Relaxed surfaces of LiNO3 (R-3c)

Miller indices refer to the conventional cell with roughly a = 4.7 Å, c = 15.0 Å. A slab's termination, or an adsorbate's site, needn't be the most stable one. Unless it was free, the lattice is the bulk crystal's, which may come from another functional.

A (10-14) slab (8 Li, 8 N and 24 O atoms), relaxed in r2SCAN:
40
Lattice="4.6758 0 0 0 7.349 0 0 0 23.7711" pbc="T T F"
O 0.697 3.092 7.061
O 3.978 6.766 7.061
O 1.215 0.227 7.673
N 4.634 0.224 7.726
N 0.042 3.899 7.726
O 3.461 3.901 7.673
Li 2.303 2.048 7.909
Li 2.372 5.722 7.909
O 4.05 1.061 8.474
O 0.626 4.736 8.474
O 1.693 2.43 9.807
O 2.983 6.104 9.807
Li 4.665 1.384 10.475
N 2.331 3.233 10.526
O 3.581 3.23 10.503
Li 0.01 5.059 10.475
O 1.095 6.905 10.503
N 2.345 6.908 10.526
O 2.96 0.36 11.259
O 1.716 4.034 11.259
O 0.622 1.739 12.512
O 4.053 5.413 12.512
N 0.007 2.54 13.245
N 4.669 6.214 13.245
Li 2.327 0.714 13.296
O 3.433 2.543 13.268
Li 2.348 4.389 13.296
O 1.243 6.217 13.268
O 0.645 3.343 13.964
O 4.031 7.018 13.964
O 1.712 1.037 15.297
O 2.963 4.712 15.297
Li 4.641 0.051 15.862
Li 0.034 3.725 15.862
N 2.296 1.874 16.045
N 2.379 5.549 16.045
O 3.553 1.872 16.098
O 1.123 5.546 16.098
O 1.64 2.682 16.71
O 3.035 6.356 16.71

A (10-17) slab (24 Li, 24 N and 72 O atoms), relaxed in r2SCAN:
120
Lattice="9.3516 0 0 -2.3379 10.6833 0 0 0 25.4647" pbc="T T F"
O 3.936 4.119 7.128
O -0.768 4.168 7.075
O 5.93 4.924 7.357
O 1.191 4.957 7.546
N 4.661 5.041 7.504
N -0.034 5.061 7.529
Li 6.958 6.5 7.622
O 0.689 0.645 8.032
O 5.351 0.684 8.001
O -0.571 6.135 7.986
O 4.211 6.083 8.005
Li 7.035 3.348 8.165
Li 2.352 3.426 8.187
O 3.439 1.603 8.441
O 8.115 1.559 8.415
N 0.022 1.587 8.475
N 4.697 1.618 8.479
O 6.323 7.905 8.805
O 0.59 2.584 8.992
O 5.285 2.597 9.014
O 1.684 7.889 8.955
Li 0.006 10.64 9.115
Li 4.606 10.618 9.111
O -1.112 8.797 9.301
N 6.994 8.826 9.344
N 2.317 8.837 9.416
O 3.576 8.842 9.384
Li 0.061 6.991 9.783
Li 4.583 7.047 9.797
O 2.979 4.286 9.917
O 7.66 4.275 9.903
O 1.717 9.824 9.931
O 6.395 9.76 9.911
O 5.775 5.252 10.334
O 1.095 5.244 10.38
N 2.344 5.255 10.387
N 7.024 5.253 10.364
Li 0.006 3.476 10.839
Li 4.677 3.479 10.837
O 7.643 6.233 10.833
O 6.369 0.75 10.86
O 1.69 0.753 10.854
O 2.961 6.229 10.869
N 2.325 1.716 11.344
O 3.573 1.71 11.33
N 7.008 1.713 11.342
O 8.257 1.703 11.317
O 0.628 7.876 11.747
O 5.291 7.88 11.731
O 1.704 2.678 11.842
O 6.394 2.678 11.842
Li 2.323 10.596 11.786
Li 7.011 10.593 11.808
O -1.252 8.839 12.225
N 0.001 8.832 12.247
O 3.421 8.832 12.273
N 4.673 8.831 12.255
O -0.62 4.356 12.696
O 4.049 4.356 12.704
Li 2.337 7.068 12.739
Li 7.014 7.075 12.725
O 0.62 9.786 12.768
O 5.303 9.787 12.761
N -0.001 5.311 13.218
O 1.252 5.304 13.239
N 4.679 5.312 13.21
O 5.93 5.311 13.192
O 0.634 0.781 13.623
O 5.295 0.782 13.623
Li 7.028 3.547 13.679
Li 2.34 3.55 13.656
O -0.628 6.266 13.718
O 4.06 6.263 13.733
N 0.013 1.744 14.121
N 4.681 1.747 14.122
O 8.117 1.75 14.134
O 3.432 1.756 14.148
O 0.648 2.707 14.611
O 5.32 2.71 14.604
O 1.709 7.91 14.631
O 6.391 7.914 14.596
Li -0.006 10.667 14.625
Li 4.674 10.664 14.628
O -1.095 8.899 15.084
N 2.328 8.89 15.1
O 3.577 8.891 15.13
N 7.008 8.887 15.077
O 7.635 4.319 15.534
O 6.372 9.857 15.548
O 2.957 4.383 15.554
O 1.692 9.868 15.561
Li 4.769 7.096 15.668
Li -0.061 7.152 15.682
N 7.035 5.306 16.049
N 2.357 5.317 16.121
O 5.775 5.301 16.081
O 1.112 5.345 16.164
Li -0.006 3.503 16.35
Li 4.745 3.525 16.354
O 1.748 0.876 16.473
O 6.405 0.862 16.45
O 7.667 6.254 16.51
O 3.029 6.237 16.66
N 6.993 1.842 16.985
N 2.316 1.873 16.99
O 3.575 1.901 17.05
O 8.25 1.856 17.024
Li 9.337 0.033 17.277
Li 4.654 0.112 17.299
O 1.649 2.815 17.433
O 6.339 2.775 17.464
O 0.571 8.008 17.478
O 5.141 8.06 17.46
Li 2.393 7.643 17.842
N 0.034 9.082 17.936
O -1.191 9.186 17.919
N 4.691 9.102 17.961
O 3.422 9.219 18.108
O 5.416 10.024 18.337
O 0.768 9.974 18.39

A (01-18) slab (14 Li, 14 N and 42 O atoms), relaxed in r2SCAN:
70
Lattice="4.6758 0 0 0 11.8937 0 0 0 25.1527" pbc="T T F"
O 0.479 2.689 7.138
O 4.197 8.636 7.138
O 3.345 1.567 7.509
N 4.582 1.639 7.469
O 1.331 7.514 7.509
N 0.094 7.586 7.469
O 0.603 0.612 7.771
Li 0.035 4.603 7.812
O 4.072 6.559 7.771
Li 4.641 10.55 7.812
O 1.801 4.819 8.658
O 2.875 10.766 8.658
Li 2.245 0.877 9.038
Li 2.431 6.824 9.038
N 2.366 3.84 9.203
N 2.31 9.786 9.203
O 3.614 3.823 9.27
O 1.061 9.77 9.27
O 1.701 2.899 9.666
O 2.975 8.846 9.666
O 4.039 1.146 10.4
O 0.636 7.093 10.4
O 1.242 0.169 10.857
N 4.666 0.169 10.86
Li 4.665 3.132 10.925
N 0.01 6.116 10.86
O 3.434 6.116 10.857
Li 0.01 9.079 10.925
O 0.634 5.13 11.321
O 4.042 11.077 11.321
O 2.959 3.422 12.14
O 1.716 9.369 12.14
O 1.083 2.432 12.576
N 2.334 2.432 12.576
Li 2.338 5.405 12.576
N 2.342 8.379 12.576
O 3.593 8.379 12.576
Li 2.338 11.352 12.576
O 2.959 1.442 13.012
O 1.716 7.389 13.012
O 4.042 5.68 13.831
O 0.634 11.627 13.831
Li 4.665 1.732 14.227
Li 0.01 7.679 14.227
O 1.242 4.695 14.296
N 4.666 4.695 14.292
N 0.01 10.642 14.292
O 3.434 10.642 14.296
O 4.039 3.718 14.753
O 0.636 9.665 14.753
O 1.701 1.965 15.486
O 2.975 7.911 15.486
O 3.614 1.041 15.883
O 1.061 6.988 15.883
N 2.366 1.024 15.95
N 2.31 6.971 15.95
Li 2.245 3.986 16.115
Li 2.431 9.933 16.115
O 1.801 0.045 16.495
O 2.875 5.992 16.495
Li 0.035 0.261 17.341
Li 4.641 6.207 17.341
O 0.603 4.252 17.381
O 4.072 10.199 17.381
O 3.345 3.297 17.643
O 1.331 9.244 17.643
N 4.582 3.225 17.683
N 0.094 9.172 17.683
O 0.479 2.175 18.015
O 4.197 8.122 18.015
